Relaxed point defects in GeAsSe (Pnna)

Each is one defect in a periodic cell, named by the atoms that it adds and removes. Nearby atoms may have rearranged, and its site needn't be the most stable one. Unless it was free, the lattice is the bulk crystal's, which may come from another functional.

One interstitial Na atom (As16Ge16NaSe16, charge +1), relaxed in r2SCAN+rVV10:
49
Lattice="10.1707 0 0 0 10.1881 0 0 0 11.9069" pbc="T T T"
Na 3.82 10.146 0.584
Se 7.306 1.488 1.373
Se 0.355 8.65 1.363
Se 1.997 1.765 1.525
Se 5.676 8.368 1.517
As 4.713 4.183 1.634
As 9.795 4.188 1.632
As 2.969 5.91 1.604
As 8.06 5.916 1.627
Ge 1.218 0.004 2.931
Ge 6.422 10.145 2.936
Ge 8.675 2.518 3.04
Ge 9.143 7.63 3.027
Ge 3.59 2.6 3.135
Ge 4.051 7.534 3.1
Ge 1.282 5.079 3.232
Ge 6.371 5.073 3.24
As 4.672 0.838 4.464
As 9.743 0.877 4.532
As 2.933 9.262 4.453
As 8.052 9.256 4.535
Se 7.257 3.454 4.701
Se 0.395 6.706 4.69
Se 2.2 3.564 4.794
Se 5.43 6.596 4.783
Se 4.773 3.564 7.203
Se 2.826 6.632 7.172
Se 9.753 3.51 7.302
Se 8.015 6.703 7.281
As 2.079 0.909 7.418
As 5.561 9.365 7.416
As 7.29 0.948 7.516
As 0.348 9.319 7.492
Ge 3.793 5.111 8.693
Ge 8.874 5.112 8.796
Ge 1.438 7.596 8.839
Ge 3.807 0.026 8.916
Ge 1.04 2.561 8.934
Ge 6.163 2.637 8.891
Ge 6.569 7.678 8.904
Ge 8.898 0.02 9.148
As 2.141 4.255 10.34
As 5.424 6.02 10.31
Se 4.559 1.717 10.42
As 7.169 4.294 10.401
As 0.395 5.988 10.363
Se 3.03 8.511 10.381
Se 9.85 1.586 10.633
Se 7.929 8.637 10.61

One interstitial Na atom (As16Ge16NaSe16, charge -1), relaxed in r2SCAN+rVV10:
49
Lattice="10.1707 0 0 0 10.1881 0 0 0 11.9069" pbc="T T T"
Na 4.117 0.274 0.569
Se 7.026 1.492 1.294
As 9.713 4.273 1.341
Se 0.347 8.677 1.401
As 7.977 5.974 1.483
Se 5.604 8.37 1.533
Se 1.932 1.659 1.59
As 4.687 4.102 1.623
As 3.001 5.887 1.568
Ge 8.83 2.36 2.828
Ge 1.177 5.037 3.026
Ge 9.068 7.603 2.96
Ge 6.382 10.147 2.952
Ge 4.037 7.485 3.115
Ge 1.159 10.129 3.1
Ge 3.53 2.556 3.155
Ge 6.416 5.004 3.157
As 4.648 0.822 4.509
Se 7.42 3.424 4.549
As 2.95 9.193 4.509
As 7.977 9.157 4.527
Se 0.324 6.61 4.579
Se 2.082 3.595 4.709
Se 5.433 6.487 4.738
As 9.685 0.715 4.783
Se 4.807 3.759 7.162
As 0.435 9.473 7.201
Se 8.148 6.712 7.345
As 2.174 1.014 7.386
As 7.281 1.019 7.394
Se 9.835 3.639 7.376
Se 2.735 6.765 7.352
As 5.591 9.381 7.356
Ge 3.79 5.213 8.744
Ge 6.214 2.743 8.767
Ge 3.859 0.043 8.885
Ge 8.976 0.09 8.92
Ge 1.125 2.608 8.943
Ge 6.642 7.739 8.87
Ge 9.012 5.192 8.974
Ge 1.312 7.812 9.071
Se 4.638 1.805 10.287
As 5.489 6.109 10.31
As 2.251 4.21 10.418
As 7.173 4.319 10.391
Se 9.872 1.573 10.543
Se 3.207 8.632 10.497
Se 8.04 8.754 10.495
As 0.514 5.931 10.626
